Relaxed structures from a DFT study of these cases:
- an O vacancy near the interface of amorphous Al2O3 on amorphous In3GaZn2O8
- an O vacancy with added F near the interface of amorphous Al2O3 on amorphous In3GaZn2O8

They can include metastable forms and reference structures, such as a clean host or a free molecule. Learned potentials proposed many of the starting structures, and made any amorphous part.

A periodic cell (Al52FGa10In30O157Zn20, charge +1), relaxed in r2SCAN:
270
Lattice="11 0 0 0 11 0 0 0 26.1985" pbc="T T T"
O 0.335 10.08 0.21
O 7.536 9.483 0.252
In 8.243 3.523 0.397
In 2.551 3.748 0.641
O 5.543 7.166 0.629
Zn 6.925 0.242 0.815
Zn 3.595 0.339 0.772
O 9.222 5.19 1.013
Ga 5.73 5.276 1.049
In 3.466 7.456 1.099
In 9.392 9.117 1.087
O 5.976 3.199 1.156
O 1.316 7.74 1.163
O 3.852 5.219 1.418
In 0.085 6.04 1.419
Zn 0.046 2.431 1.617
O 9.18 2.24 1.711
O 3.275 9.675 1.738
O 3.297 2.036 1.918
Zn 1.339 9.718 1.955
O 1.039 3.98 2.274
O 5.844 0.112 2.44
O 9.436 7.502 2.422
O 0.862 0.796 2.553
O 8.851 10.524 2.581
Zn 8.451 5.737 2.713
In 5.333 2.127 2.794
O 6.517 5.631 2.767
O 3.933 7.261 3.166
Zn 4.123 5.189 3.412
Ga 10.332 0.104 3.494
Ga 2.337 1.534 3.466
Zn 8.867 2.731 3.531
O 0.561 6.515 3.626
O 0.244 9.447 3.636
In 4.285 9.449 3.567
O 7.162 1.964 3.943
O 9.434 4.509 4.01
Ga 10.19 7.744 4.129
In 7.263 10.692 4.145
O 4.702 3.525 4.218
O 6.152 8.916 4.214
O 3.519 0.348 4.286
In 0.64 4.434 4.313
Zn 2.307 7.123 4.284
O 10.049 1.504 4.606
In 6.409 6.883 4.579
O 2.65 5.292 4.822
O 1.77 2.568 4.887
O 8.537 7.125 5.028
O 2.96 8.697 5.237
Zn 1.198 9.491 5.357
In 6.322 2.86 5.631
O 8.827 10.15 5.588
O 6.845 4.979 5.692
O 10.852 8.106 5.915
Zn 4.295 0.464 6.048
O 6.324 0.475 5.979
In 8.954 5.005 6.05
In 3.162 3.863 6.14
O 0.096 4.818 6.313
O 5.189 6.94 6.31
In 9.173 1.032 6.462
Zn 1.201 1.567 6.518
O 4.513 2.349 6.602
O 8.16 2.942 6.739
In 8.867 8.404 6.855
O 1.263 10.632 6.864
Zn 0.392 6.55 7.05
In 3.873 8.231 7.145
Zn 5.877 5.468 7.33
O 10.652 1.858 7.572
O 4.295 10.274 7.636
O 2.124 2.874 7.721
O 9.367 6.432 7.657
O 1.791 7.711 7.888
O 7.169 8.733 8.041
In 6.42 10.743 7.99
O 4.196 4.705 8.098
Ga 0.949 9.427 8.187
O 8.341 0.544 8.361
In 4.021 2.556 8.666
In 7.799 2.763 8.827
O 10.19 9.161 8.794
O 5.956 1.71 8.905
O 6.858 4.795 8.928
In 0.418 3.011 9.072
Zn 8.644 5.614 9.248
O 4.309 7.998 9.305
O 9.492 3.867 9.674
Zn 2.339 7.437 9.842
O 1.798 9.63 9.83
O 3.188 1.107 9.938
In 3.917 10.121 9.873
In 6.562 8.184 9.97
In 9.289 0.054 10.109
In 4.878 5.163 10.063
O 6.041 10.229 10.203
Ga 10.19 8.049 10.339
O 10.803 1.403 10.431
O 8.531 7.207 10.423
O 1.858 3.666 10.464
Zn 1.36 0.347 10.637
O 0.56 6.88 10.616
O 4.655 3.222 10.747
Zn 6.005 1.601 10.904
O 7.986 1.663 10.854
O 3.212 6.155 11.167
O 6.025 6.484 11.159
Ga 3.055 2.518 11.451
O 9.898 9.536 11.502
In 9.277 2.98 11.742
In 1.381 5.241 11.808
O 3.76 9.502 11.982
O 2.162 1.019 12.233
Zn 7.904 6.399 12.15
In 4.485 7.459 12.307
O 10.885 3.911 12.476
O 8.012 4.533 12.565
O 6.27 8.55 12.643
O 5.354 1.208 12.671
Zn 5.553 10.327 12.744
O 2.809 3.324 13.172
F 9.96 1.392 13.289
Ga 9.946 9.01 13.29
O 8.729 7.611 13.483
In 2.487 9.544 13.627
O 0.656 8.439 13.722
Ga 1.668 1.775 13.78
O 0.979 5.628 13.963
O 3.37 7.556 13.988
Ga 5.958 2.028 14.184
O 5.724 3.876 14.163
Al 10.944 4.226 14.189
Al 7.573 4.221 14.255
Zn 3.861 4.309 14.408
O 7.771 2.411 14.478
O 1.534 0.124 14.613
In 7.123 8.496 14.562
O 6.371 10.455 14.653
O 9.48 9.992 14.819
O 0.741 2.835 14.895
Al 0.802 7.096 14.883
O 9.429 4.549 15.002
In 9.215 1.1 15.286
O 7.27 5.721 15.311
O 3.093 9.383 15.716
O 4.045 5.745 15.832
O 10.247 7.26 15.796
Al 3.64 7.635 15.829
O 5.253 1.58 15.907
Al 8.957 6.02 15.942
O 5.616 7.683 15.918
O 1.926 6.883 16.192
Al 6.157 0.065 16.276
O 2.986 3.518 16.293
Al 9.809 8.961 16.279
Al 1.893 10.542 16.304
Al 5.758 5.856 16.354
O 8.112 8.428 16.582
Al 1.172 2.65 16.674
Al 2.368 5.202 16.688
O 7.832 0.407 16.8
O 10.348 2.057 16.836
O 2.065 1.163 16.927
O 0.317 9.742 16.916
Al 4.533 2.86 16.966
O 0.609 4.36 17.061
O 5.719 4.19 17.193
O 5.51 9.845 17.371
Al 9.733 3.618 17.452
O 8.857 5.194 17.51
Al 6.553 8.277 17.47
O 3.853 7.749 17.848
O 8.005 2.914 17.856
O 6.6 6.42 17.947
Al 7.231 4.494 18.114
O 2.607 10.261 18.212
Al 4.103 9.403 18.334
Al 7.898 1.248 18.358
O 2.537 5.327 18.441
O 4.195 2.048 18.468
Al 2.526 1.142 18.748
Al 0.833 9.647 18.669
O 1.401 2.621 18.767
Al 2.7 6.988 18.946
Al 1.086 4.426 19.1
O 6.448 0.624 19.166
O 10.169 3.535 19.222
O 1.314 8.025 19.155
O 6.815 8.573 19.227
O 10.146 9.136 19.267
O 9.306 0.91 19.385
O 0.801 0.254 19.537
Al 10.855 1.883 19.534
O 0.011 5.796 19.461
Al 7.187 6.844 19.692
O 7.475 4.794 19.869
Al 10.645 7.482 19.917
Al 5.062 1.579 19.98
Al 9.406 5.087 19.989
O 8.898 6.859 20.044
O 4.516 9.394 20.133
Al 6.358 10.024 20.288
Al 9.45 10.377 20.271
O 3.328 0.923 20.422
O 3.402 6.818 20.551
O 1.817 4.343 20.895
O 5.9 6.434 20.867
O 5.897 2.875 20.968
O 7.946 10.235 21.077
O 0.428 1.939 21.262
Al 6.104 4.68 21.324
Al 4.796 7.804 21.301
O 5.547 0.402 21.391
Al 0.939 0.226 21.467
O 2.054 9.852 21.539
Al 3.773 10.512 21.49
Al 2.916 5.532 21.646
O 0.123 7.469 21.632
O 9.804 4.677 21.659
O 10.395 10.437 21.735
O 6.137 8.821 21.968
Al 1.351 3.128 22.092
O 4.336 4.608 22.206
Al 6.478 1.715 22.305
Al 1.673 8.188 22.394
Al 0.083 5.793 22.547
O 3.597 8.305 22.588
O 8.143 2.302 22.692
Al 7.525 9.595 22.665
O 7.153 4.877 22.831
O 1.861 6.336 22.809
O 2.742 2.442 23.004
Al 8.778 4.091 22.98
O 0.62 4.076 23.337
O 3.956 10.937 23.301
O 0.995 0.45 23.428
Al 10.42 10.018 23.432
Al 4.117 3.431 23.518
O 8.948 8.918 23.478
O 7.005 0.102 23.579
O 5.56 2.413 23.69
O 9.811 5.915 23.805
Al 2.628 0.889 23.884
O 0.716 8.833 23.867
O 4.961 6.442 24.089
Al 6.513 5.774 24.242
Al 4.101 7.914 24.217
Al 8.501 1.494 24.262
Al 9.207 7.401 24.436
Al 5.382 10.808 24.358
O 9.808 0.334 24.572
O 9.311 3.373 24.603
O 5.344 9.104 24.825
O 7.511 7.127 24.85
Al 0.038 3.876 24.966
O 3.98 3.4 25.302
Al 0.506 0.622 25.365
O 2.776 8.052 25.351
O 2.325 0.636 25.561
Al 5.658 2.596 25.596
O 6.56 4.611 25.578
Al 0.983 8.422 25.629
O 7.431 1.791 25.66
O 5.161 0.772 25.837
O 10.226 7.786 25.817
Al 6.508 8.221 25.838
O 0.434 2.35 25.858
O 0.995 4.969 25.975

A periodic cell (Al52FGa10In30O157Zn20, net moment 1 μB), relaxed in r2SCAN:
270
Lattice="11 0 0 0 11 0 0 0 26.1985" pbc="T T T"
O 7.544 9.485 0.233
O 0.335 10.073 0.198
In 8.223 3.535 0.41
In 2.551 3.753 0.642
O 5.531 7.168 0.6
Zn 3.601 0.345 0.777
Zn 6.959 0.252 0.818
O 9.223 5.201 0.986
Ga 5.723 5.28 1.039
O 5.972 3.199 1.143
In 3.461 7.466 1.103
In 9.399 9.119 1.076
O 1.312 7.74 1.152
O 3.847 5.23 1.408
In 0.092 6.031 1.423
Zn 0.043 2.429 1.628
O 9.175 2.251 1.703
O 3.269 9.679 1.731
O 3.284 2.046 1.903
Zn 1.334 9.725 1.958
O 1.032 3.991 2.263
O 5.846 0.125 2.412
O 9.448 7.503 2.398
O 0.857 0.796 2.554
O 8.848 10.54 2.552
O 6.523 5.642 2.736
Zn 8.454 5.749 2.699
In 5.321 2.129 2.787
O 3.936 7.272 3.164
Zn 4.12 5.204 3.412
Ga 10.315 0.103 3.509
Ga 2.332 1.547 3.464
Zn 8.866 2.749 3.529
O 0.569 6.522 3.611
O 0.237 9.451 3.625
In 4.277 9.466 3.57
O 7.157 1.983 3.922
O 9.438 4.529 3.996
Ga 10.196 7.747 4.111
In 7.258 10.717 4.133
O 4.699 3.538 4.197
O 6.156 8.938 4.187
O 3.554 0.388 4.263
In 0.642 4.446 4.317
Zn 2.31 7.136 4.297
O 10.052 1.53 4.593
In 6.404 6.904 4.557
O 2.647 5.301 4.813
O 1.77 2.587 4.879
O 8.537 7.148 4.995
O 2.944 8.732 5.223
Zn 1.176 9.505 5.372
O 8.858 10.187 5.541
In 6.314 2.897 5.607
O 6.84 5.014 5.666
O 10.849 8.112 5.896
Zn 4.31 0.507 6.04
O 6.346 0.505 5.975
In 8.951 5.033 6.038
In 3.156 3.894 6.164
O 0.095 4.851 6.314
O 5.157 6.965 6.27
In 9.159 1.064 6.454
Zn 1.186 1.587 6.506
O 4.524 2.381 6.607
O 8.149 2.979 6.713
In 8.87 8.441 6.817
O 1.218 10.66 6.867
Zn 0.383 6.582 7.068
In 3.869 8.273 7.134
Zn 5.855 5.505 7.3
O 10.631 1.932 7.54
O 9.353 6.476 7.635
O 4.295 10.324 7.628
O 2.125 2.858 7.718
O 1.768 7.769 7.899
O 7.163 8.781 7.973
In 6.422 10.787 7.998
O 4.17 4.726 8.056
Ga 0.929 9.488 8.227
O 8.342 0.6 8.372
In 4.002 2.563 8.683
In 7.769 2.804 8.794
O 10.173 9.206 8.831
O 5.943 1.727 8.927
O 6.83 4.841 8.902
In 0.405 3.055 9.051
Zn 8.601 5.685 9.217
O 4.354 8.039 9.254
O 9.466 3.939 9.632
Zn 2.263 7.5 9.838
In 6.55 8.18 9.878
O 1.801 9.685 9.86
In 3.93 10.142 9.865
O 3.226 1.13 10.004
In 4.812 5.242 10.015
In 9.288 0.101 10.14
O 6.053 10.215 10.251
O 10.828 1.428 10.426
O 1.815 3.769 10.408
O 8.504 7.245 10.43
Ga 10.165 8.089 10.376
Zn 1.453 0.472 10.651
O 4.64 3.29 10.722
O 0.518 6.911 10.682
Zn 5.981 1.717 10.926
O 7.982 1.75 10.873
O 3.19 6.291 11.074
O 6.02 6.505 11.146
Ga 3.01 2.762 11.528
In 9.216 3.179 11.648
O 9.885 9.562 11.562
In 1.419 5.288 11.88
O 3.745 9.524 12.001
Zn 7.832 6.491 12.175
O 2.149 1.284 12.31
In 4.49 7.473 12.279
O 10.9 3.773 12.524
Zn 5.594 10.333 12.629
O 5.375 1.21 12.675
O 8.03 4.626 12.651
O 6.257 8.544 12.719
O 2.875 4.024 12.901
Ga 9.944 8.984 13.325
F 10.191 1.204 13.406
O 8.715 7.604 13.552
In 2.495 9.437 13.648
Ga 1.062 1.474 13.697
O 0.638 8.393 13.777
O 0.807 5.66 13.976
O 3.411 7.492 13.997
Ga 6.003 1.929 14.22
O 5.77 3.789 14.247
Al 10.944 4.18 14.219
Al 7.583 4.173 14.304
Zn 3.958 4.44 14.326
O 7.84 2.343 14.422
In 7.127 8.55 14.605
O 1.386 10.934 14.601
O 6.408 10.528 14.681
O 0.895 2.842 14.846
Al 0.747 7.071 14.948
O 9.449 9.949 14.872
O 9.452 4.439 15.138
In 9.157 1.024 15.373
O 7.291 5.66 15.377
O 3.097 9.347 15.728
Al 3.658 7.6 15.837
O 4.078 5.724 15.872
O 10.223 7.231 15.89
O 5.632 7.665 15.945
O 5.294 1.568 15.962
Al 8.96 5.974 15.998
O 1.942 6.84 16.189
Al 6.151 0.048 16.331
O 3.01 3.494 16.327
Al 9.787 8.934 16.338
Al 1.864 10.482 16.299
Al 5.781 5.837 16.403
Al 1.258 2.626 16.625
O 8.093 8.44 16.633
Al 2.402 5.168 16.691
O 10.399 2.026 16.777
O 7.827 0.353 16.877
O 2.087 1.105 16.895
Al 4.549 2.848 16.982
O 0.634 4.325 17.038
O 0.307 9.702 16.95
O 5.729 4.173 17.25
Al 9.781 3.603 17.378
O 5.496 9.819 17.401
Al 6.544 8.259 17.502
O 8.884 5.178 17.582
O 8.037 2.882 17.814
O 3.853 7.719 17.863
O 6.614 6.406 17.976
Al 7.257 4.451 18.135
O 2.598 10.226 18.229
Al 7.894 1.244 18.399
O 2.543 5.299 18.447
Al 4.091 9.371 18.355
O 4.196 2.016 18.477
Al 2.537 1.109 18.734
O 1.425 2.584 18.75
Al 0.836 9.621 18.693
Al 2.698 6.956 18.957
Al 1.091 4.39 19.085
O 6.443 0.614 19.186
O 10.198 3.507 19.179
O 1.315 7.997 19.166
O 6.815 8.556 19.255
O 10.143 9.113 19.283
O 9.313 0.901 19.397
O 0.795 0.232 19.538
Al 10.872 1.863 19.518
O 0.027 5.773 19.451
Al 7.194 6.825 19.707
O 7.484 4.747 19.884
Al 9.418 5.055 19.948
Al 10.645 7.453 19.918
Al 5.049 1.554 19.998
O 8.905 6.827 20.04
O 4.513 9.366 20.145
Al 6.352 10.004 20.307
Al 9.45 10.364 20.28
O 3.316 0.89 20.428
O 3.409 6.795 20.558
O 1.818 4.321 20.892
O 5.906 6.405 20.871
O 5.896 2.844 20.977
O 7.943 10.232 21.084
O 0.43 1.927 21.251
Al 6.11 4.649 21.325
Al 4.804 7.776 21.313
O 5.535 0.375 21.399
Al 0.941 0.215 21.466
O 2.039 9.828 21.53
Al 3.762 10.477 21.502
O 9.817 4.654 21.629
Al 2.917 5.508 21.646
O 0.117 7.45 21.631
O 10.395 10.431 21.74
O 6.147 8.797 21.971
Al 1.344 3.115 22.091
O 4.337 4.585 22.199
Al 6.488 1.682 22.32
Al 1.667 8.174 22.393
Al 0.079 5.775 22.53
O 3.595 8.31 22.582
O 8.148 2.301 22.69
Al 7.522 9.591 22.674
O 7.155 4.869 22.827
O 1.86 6.32 22.802
O 2.737 2.433 23.003
Al 8.791 4.11 22.972
O 0.609 4.064 23.334
O 3.944 10.924 23.305
O 0.997 0.441 23.421
Al 10.422 10.018 23.437
Al 4.117 3.416 23.514
O 8.95 8.917 23.477
O 6.986 0.096 23.566
O 5.558 2.399 23.688
O 9.779 5.898 23.768
Al 2.624 0.884 23.887
O 0.716 8.826 23.859
O 4.962 6.448 24.041
Al 6.508 5.774 24.229
Al 4.103 7.915 24.212
Al 8.54 1.544 24.273
Al 9.204 7.391 24.424
Al 5.376 10.808 24.359
O 9.812 0.341 24.57
O 9.314 3.367 24.598
O 7.506 7.128 24.836
O 5.345 9.103 24.816
Al 0.041 3.864 24.971
O 3.978 3.399 25.294
O 2.775 8.045 25.34
Al 0.508 0.617 25.373
O 2.323 0.633 25.561
Al 5.655 2.59 25.591
O 6.551 4.615 25.564
Al 0.984 8.414 25.623
O 7.436 1.795 25.652
O 5.158 0.774 25.83
O 10.229 7.778 25.794
Al 6.511 8.226 25.831
O 0.43 2.343 25.86
O 0.996 4.969 25.961

A periodic cell (Al52FGa10In30O157Zn20, charge +1), relaxed in r2SCAN:
270
Lattice="11 0 0 0 11 0 0 0 26.1985" pbc="T T T"
O 7.541 9.482 0.248
O 0.333 10.075 0.212
In 8.24 3.526 0.4
In 2.553 3.758 0.64
O 5.544 7.166 0.621
Zn 6.933 0.243 0.814
Zn 3.593 0.347 0.775
O 9.225 5.192 1.006
Ga 5.73 5.278 1.046
In 3.472 7.465 1.106
In 9.399 9.123 1.077
O 5.975 3.202 1.154
O 1.323 7.742 1.164
O 3.852 5.228 1.419
In 0.089 6.042 1.415
Zn 0.05 2.44 1.623
O 9.184 2.248 1.71
O 3.273 9.683 1.74
O 3.292 2.048 1.911
Zn 1.339 9.723 1.958
O 1.041 3.994 2.273
O 5.846 0.119 2.434
O 9.449 7.506 2.405
O 0.864 0.805 2.557
O 8.853 10.534 2.571
Zn 8.455 5.749 2.705
In 5.326 2.129 2.789
O 6.523 5.642 2.757
O 3.95 7.275 3.173
Zn 4.119 5.197 3.413
Ga 10.327 0.115 3.498
Ga 2.337 1.553 3.465
Zn 8.873 2.751 3.528
O 0.573 6.53 3.622
O 0.244 9.458 3.633
In 4.288 9.475 3.567
O 7.163 1.985 3.927
O 9.442 4.527 4.007
Ga 10.199 7.755 4.113
In 7.267 10.717 4.138
O 4.7 3.534 4.208
O 6.152 8.945 4.223
O 3.547 0.388 4.275
In 0.646 4.455 4.317
Zn 2.318 7.139 4.288
O 10.053 1.525 4.601
In 6.401 6.906 4.559
O 2.655 5.305 4.825
O 1.771 2.59 4.884
O 8.536 7.149 5.001
O 2.948 8.733 5.226
Zn 1.182 9.51 5.371
In 6.322 2.898 5.609
O 8.847 10.186 5.564
O 6.845 5.014 5.675
O 10.846 8.122 5.902
Zn 4.316 0.513 6.039
O 6.352 0.515 5.98
In 8.956 5.037 6.04
In 3.161 3.883 6.158
O 0.101 4.856 6.318
O 5.162 6.961 6.278
In 9.162 1.065 6.457
Zn 1.181 1.592 6.506
O 4.533 2.385 6.616
O 8.151 2.978 6.72
In 8.868 8.436 6.817
O 1.221 10.666 6.867
Zn 0.39 6.588 7.057
In 3.877 8.279 7.125
Zn 5.854 5.495 7.302
O 10.63 1.939 7.546
O 9.358 6.476 7.639
O 4.301 10.324 7.62
O 2.131 2.855 7.719
O 1.774 7.776 7.891
O 7.166 8.773 7.973
In 6.428 10.784 7.992
O 4.173 4.728 8.066
Ga 0.937 9.493 8.223
O 8.349 0.591 8.374
In 4.007 2.564 8.688
In 7.774 2.802 8.798
O 10.181 9.217 8.83
O 5.953 1.731 8.924
O 6.835 4.838 8.903
In 0.414 3.051 9.058
Zn 8.605 5.681 9.218
O 4.358 8.047 9.244
O 9.465 3.932 9.633
Zn 2.266 7.507 9.829
In 6.55 8.189 9.878
O 1.812 9.68 9.855
In 3.944 10.137 9.866
O 3.247 1.117 9.996
In 4.813 5.233 10.022
In 9.315 0.109 10.125
O 6.066 10.225 10.211
O 10.858 1.415 10.415
O 1.827 3.776 10.401
O 8.501 7.255 10.415
Ga 10.164 8.096 10.37
Zn 1.485 0.471 10.654
O 4.646 3.282 10.72
O 0.515 6.917 10.661
Zn 5.985 1.664 10.915
O 7.997 1.737 10.866
O 3.192 6.301 11.061
O 6.014 6.518 11.122
Ga 3.02 2.781 11.54
O 9.869 9.574 11.545
In 9.2 3.182 11.658
In 1.42 5.301 11.87
O 3.751 9.534 12.003
Zn 7.831 6.507 12.163
O 2.159 1.303 12.308
In 4.489 7.476 12.277
O 10.895 3.789 12.495
O 7.996 4.637 12.608
O 5.378 1.216 12.672
O 6.257 8.542 12.704
Zn 5.565 10.332 12.729
O 2.883 4.052 12.893
Ga 9.936 9.007 13.318
F 10.188 1.22 13.387
O 8.715 7.622 13.525
In 2.488 9.435 13.647
Ga 1.061 1.478 13.693
O 0.629 8.399 13.748
O 0.806 5.673 13.951
O 3.409 7.494 13.991
Ga 5.988 1.98 14.205
O 5.763 3.829 14.23
Al 10.94 4.193 14.193
Al 7.584 4.205 14.28
Zn 3.939 4.463 14.344
O 7.832 2.364 14.389
In 7.121 8.521 14.606
O 1.38 10.937 14.591
O 6.381 10.493 14.676
O 0.889 2.856 14.827
Al 0.737 7.08 14.931
O 9.446 9.968 14.862
O 9.428 4.475 15.058
In 9.141 1.045 15.36
O 7.283 5.697 15.351
O 3.088 9.352 15.717
Al 3.65 7.607 15.843
O 5.285 1.579 15.933
O 4.071 5.738 15.882
O 10.21 7.245 15.866
O 5.622 7.675 15.947
Al 8.96 5.974 15.975
O 1.928 6.846 16.173
Al 6.132 0.051 16.316
O 3.004 3.507 16.312
Al 9.78 8.947 16.331
Al 1.859 10.49 16.297
Al 5.78 5.848 16.401
Al 1.246 2.636 16.611
O 8.085 8.46 16.626
Al 2.385 5.177 16.692
O 10.387 2.041 16.757
O 7.807 0.372 16.856
O 2.077 1.117 16.884
O 0.301 9.709 16.944
Al 4.545 2.858 16.97
O 0.622 4.329 17.03
O 5.736 4.177 17.231
Al 9.777 3.596 17.412
O 5.487 9.83 17.4
O 8.878 5.167 17.548
Al 6.541 8.271 17.503
O 8.035 2.882 17.83
O 3.841 7.729 17.86
O 6.616 6.413 17.972
Al 7.257 4.454 18.132
O 2.592 10.235 18.216
Al 7.889 1.238 18.396
O 2.533 5.305 18.446
Al 4.085 9.379 18.36
O 4.198 2.021 18.463
Al 2.535 1.116 18.726
O 1.417 2.587 18.748
Al 0.829 9.624 18.689
Al 2.696 6.961 18.961
Al 1.093 4.392 19.101
O 6.442 0.613 19.189
O 10.194 3.507 19.198
O 1.313 8.002 19.167
O 6.812 8.561 19.255
O 10.14 9.113 19.281
O 9.314 0.896 19.389
O 0.796 0.231 19.543
Al 10.872 1.86 19.53
O 0.022 5.771 19.459
Al 7.194 6.829 19.707
O 7.487 4.755 19.881
Al 10.645 7.456 19.923
Al 5.049 1.561 19.99
Al 9.415 5.058 19.973
O 8.905 6.83 20.045
O 4.51 9.371 20.148
Al 6.352 10.008 20.312
Al 9.449 10.361 20.281
O 3.322 0.896 20.416
O 3.41 6.795 20.559
O 1.824 4.319 20.895
O 5.907 6.412 20.875
O 5.892 2.853 20.974
O 7.944 10.234 21.089
O 0.433 1.925 21.259
Al 6.108 4.657 21.329
Al 4.802 7.782 21.314
O 5.535 0.383 21.404
Al 0.939 0.212 21.469
O 2.047 9.834 21.541
Al 3.766 10.49 21.5
O 9.814 4.654 21.648
O 0.121 7.451 21.637
Al 2.919 5.511 21.651
O 10.394 10.427 21.742
O 6.144 8.805 21.977
Al 1.351 3.112 22.096
O 4.339 4.591 22.21
Al 6.48 1.694 22.314
Al 1.672 8.173 22.399
Al 0.083 5.776 22.544
O 3.596 8.298 22.589
O 8.144 2.294 22.692
Al 7.527 9.588 22.678
O 7.156 4.865 22.833
O 1.862 6.319 22.808
O 2.742 2.427 23.007
Al 8.784 4.087 22.977
O 0.619 4.063 23.338
O 3.948 10.922 23.31
O 0.991 0.439 23.431
Al 10.424 10.014 23.44
Al 4.117 3.416 23.52
O 8.953 8.912 23.485
O 7 0.096 23.581
O 5.56 2.399 23.694
O 9.802 5.898 23.795
Al 2.623 0.877 23.889
O 0.718 8.823 23.869
O 4.968 6.444 24.072
Al 6.516 5.77 24.237
Al 4.106 7.912 24.218
Al 8.511 1.504 24.269
Al 9.213 7.389 24.434
Al 5.379 10.806 24.362
O 9.808 0.331 24.578
O 9.312 3.362 24.602
O 7.515 7.123 24.848
O 5.349 9.101 24.824
Al 0.038 3.869 24.968
O 3.981 3.399 25.302
Al 0.503 0.62 25.373
O 2.781 8.048 25.352
O 2.32 0.63 25.565
Al 5.658 2.593 25.598
O 6.56 4.61 25.575
Al 0.99 8.416 25.63
O 7.432 1.79 25.663
O 5.16 0.771 25.84
O 10.235 7.775 25.813
Al 6.514 8.219 25.835
O 0.434 2.348 25.862
O 0.995 4.97 25.969
